Relaxed structures from a DFT study of anatase TiO2 with 2 Sc for Ti and 2 interstitial H in 8 formula units; lowest arrangement found, stress-free

They can include metastable forms, forms that only their symmetry keeps from distorting, and reference structures, such as a clean host or a free molecule. Many lattices were held, and may come from another functional. Learned potentials proposed many of the starting structures, and made any amorphous part.

A crystal, started in the anatase structure (2 H, 16 O, 2 Sc and 6 Ti atoms), loosely relaxed in PBEsol with the lattice free:
26
Lattice="3.8055 3.8461 0.0413 3.8029 -3.8436 -0.0037 -0.047 -0.0558 -9.7498" pbc="T T T"
H 2.32 -2.048 -9.437
O 3.305 -2.044 -9.351
O 3.948 1.994 -9.241
O 0.49 -0.019 -7.692
O 3.52 0.072 -7.686
H 1.48 -0.051 -7.637
Sc 3.811 -1.875 -7.184
Ti 3.804 1.816 -7.161
O 5.805 -1.646 -6.795
O 5.657 1.729 -6.725
O 3.8 1.815 -5.168
O 3.814 -1.925 -5.145
Ti 1.924 -1.973 -4.808
Ti 1.918 1.932 -4.796
O 1.86 -0.04 -4.461
O 5.757 -0.027 -4.388
O 5.662 -1.961 -2.865
O 5.711 1.878 -2.781
Ti 1.897 -0.041 -2.523
Ti 5.649 -0.063 -2.442
O 3.776 -0.037 -2.138
O 3.787 3.702 -2.043
O 5.722 -0.119 -0.459
O 1.803 0.265 -0.538
Ti 3.81 3.762 -0.134
Sc 3.755 0.121 -0.046

A crystal, started in the anatase structure (2 H, 16 O, 2 Sc and 6 Ti atoms), loosely relaxed in PBEsol with the lattice free:
26
Lattice="3.8258 3.8684 0.0094 3.7683 -3.8108 0.012 -0.0269 0.0033 -9.7503" pbc="T T T"
H 2.342 -1.923 -9.363
O 3.337 -1.92 -9.322
O 4.167 2.081 -9.199
H 6.155 0 -7.558
O 7.148 -0.002 -7.612
O 4.127 0.1 -7.646
Sc 3.81 -1.838 -7.138
Ti 3.887 1.853 -7.113
O 2.005 1.735 -6.753
O 1.84 -1.633 -6.691
O 3.806 -1.905 -5.092
O 3.842 1.834 -5.132
Ti 1.945 1.887 -4.776
Ti 1.934 -1.927 -4.718
O 5.761 0.005 -4.403
O 1.877 -0.019 -4.342
O 1.949 -1.951 -2.759
O 1.897 1.905 -2.818
Ti 1.934 0.02 -2.424
Ti 5.683 -0.007 -2.427
O 3.806 0.027 -2.077
O 3.858 3.719 -2.016
O 5.761 -0.128 -0.463
O 1.83 0.327 -0.409
Ti 3.855 3.77 -0.102
Sc 3.825 0.147 0.01

A crystal, started in the anatase structure (ScTi3HO8), loosely relaxed in PBEsol with the lattice free:
{"group": "P2_1", "cell": {"a": 5.406, "b": 9.812, "c": 5.409, "beta": 90.18}, "sites": [["H", "2a", 0.1907, 0.2224, 0.9373], ["O", "2a", 0.0223, 0.7866, 0.721], ["O", "2a", 0.0619, 0.2199, 0.8075], ["O", "2a", 0.2244, 0.0536, 0.5004], ["O", "2a", 0.2357, 0.5492, 0.0171], ["O", "2a", 0.2462, 0.9446, 0.9857], ["O", "2a", 0.2504, 0.4478, 0.488], ["O", "2a", 0.4672, 0.7791, 0.2757], ["O", "2a", 0.4727, 0.2124, 0.219], ["Sc", "2a", 0.4957, 0.996, 0.2492], ["Ti", "2a", 0.0064, 0.9888, 0.7452], ["Ti", "2a", 0.2559, 0.2515, 0.4801], ["Ti", "2a", 0.2669, 0.7462, 0.0045]]}

A crystal, started in the anatase structure (ScTi3HO8), loosely relaxed in PBEsol with the lattice free:
{"group": "C2", "cell": {"a": 7.663, "b": 7.622, "c": 9.783, "beta": 90.43}, "sites": [["H", "4c", 0.1156, 0.6947, 0.5922], ["O", "4c", 0.0879, 0.1197, 0.3232], ["O", "4c", 0.118, 0.8247, 0.5885], ["O", "4c", 0.1218, 0.3785, 0.1525], ["O", "4c", 0.1228, 0.6375, 0.9153], ["O", "4c", 0.1245, 0.1209, 0.922], ["O", "4c", 0.1396, 0.4184, 0.5816], ["O", "4c", 0.1427, 0.8811, 0.1595], ["O", "4c", 0.1445, 0.636, 0.3175], ["Sc", "4c", 0.116, 0.3819, 0.3668], ["Ti", "4c", 0.1229, 0.1321, 0.1195], ["Ti", "4c", 0.1264, 0.6254, 0.118], ["Ti", "4c", 0.1378, 0.8821, 0.3543]]}

A crystal, started in the anatase structure (ScTi3HO8), loosely relaxed in PBEsol with the lattice free:
{"group": "P-1", "cell": {"a": 5.37, "b": 5.441, "c": 9.705, "alpha": 90.78, "beta": 90.44, "gamma": 91.06}, "sites": [["H", "2i", 0.0698, 0.8267, 0.4096], ["O", "2i", 0.0604, 0.3055, 0.587], ["O", "2i", 0.1214, 0.8748, 0.0854], ["O", "2i", 0.1315, 0.3763, 0.1557], ["O", "2i", 0.1545, 0.8499, 0.6795], ["O", "2i", 0.3446, 0.077, 0.4218], ["O", "2i", 0.3706, 0.6201, 0.9214], ["O", "2i", 0.3839, 0.1124, 0.8403], ["O", "2i", 0.4306, 0.6065, 0.3273], ["Sc", "2i", 0.1414, 0.3707, 0.366], ["Ti", "2i", 0.1221, 0.8697, 0.8827], ["Ti", "2i", 0.3811, 0.6246, 0.1197], ["Ti", "2i", 0.3843, 0.1031, 0.6353]]}

A crystal, started in the anatase structure (ScTi3HO8), relaxed in PBEsol with the lattice free:
{"group": "P-1", "cell": {"a": 5.353, "b": 5.446, "c": 9.812, "alpha": 89.07, "beta": 89.57, "gamma": 89.95}, "sites": [["H", "2i", 0.3086, 0.9169, 0.9096], ["O", "2i", 0.0999, 0.6042, 0.8216], ["O", "2i", 0.118, 0.6353, 0.4216], ["O", "2i", 0.1392, 0.1422, 0.3405], ["O", "2i", 0.1758, 0.043, 0.9164], ["O", "2i", 0.3294, 0.855, 0.1826], ["O", "2i", 0.3687, 0.8761, 0.5837], ["O", "2i", 0.3774, 0.3707, 0.6532], ["O", "2i", 0.3921, 0.3361, 0.0826], ["Sc", "2i", 0.3862, 0.3745, 0.8672], ["Ti", "2i", 0.1266, 0.6118, 0.6218], ["Ti", "2i", 0.1388, 0.1376, 0.1467], ["Ti", "2i", 0.3744, 0.8735, 0.3838]]}

A crystal, started in the anatase structure (ScTi3HO8), relaxed in r2SCAN+rVV10 with the lattice free:
{"group": "P-1", "cell": {"a": 5.366, "b": 5.454, "c": 9.795, "alpha": 90.92, "beta": 90.38, "gamma": 90.0}, "sites": [["H", "2i", 0.1951, 0.579, 0.9085], ["O", "2i", 0.1092, 0.1634, 0.083], ["O", "2i", 0.1205, 0.1277, 0.6522], ["O", "2i", 0.1318, 0.6229, 0.5843], ["O", "2i", 0.1702, 0.6437, 0.1822], ["O", "2i", 0.3261, 0.4553, 0.9146], ["O", "2i", 0.3607, 0.3571, 0.3411], ["O", "2i", 0.3833, 0.8636, 0.4215], ["O", "2i", 0.4007, 0.8974, 0.8218], ["Sc", "2i", 0.1133, 0.1254, 0.8673], ["Ti", "2i", 0.126, 0.6265, 0.3839], ["Ti", "2i", 0.3611, 0.3615, 0.1473], ["Ti", "2i", 0.3728, 0.889, 0.6218]]}

A crystal, started in the anatase structure (ScTi3HO8), relaxed in LDA with the lattice free:
{"group": "P-1", "cell": {"a": 5.286, "b": 5.389, "c": 9.718, "alpha": 89.27, "beta": 89.45, "gamma": 89.8}, "sites": [["H", "2i", 0.3182, 0.9097, 0.913], ["O", "2i", 0.0901, 0.5998, 0.8243], ["O", "2i", 0.1186, 0.6345, 0.4223], ["O", "2i", 0.1389, 0.1404, 0.3394], ["O", "2i", 0.1808, 0.0377, 0.9193], ["O", "2i", 0.3243, 0.8473, 0.1825], ["O", "2i", 0.3689, 0.8762, 0.5847], ["O", "2i", 0.3754, 0.371, 0.6546], ["O", "2i", 0.4078, 0.3246, 0.0828], ["Sc", "2i", 0.3835, 0.3744, 0.8679], ["Ti", "2i", 0.1238, 0.6147, 0.6224], ["Ti", "2i", 0.1402, 0.135, 0.1433], ["Ti", "2i", 0.3749, 0.8724, 0.3834]]}
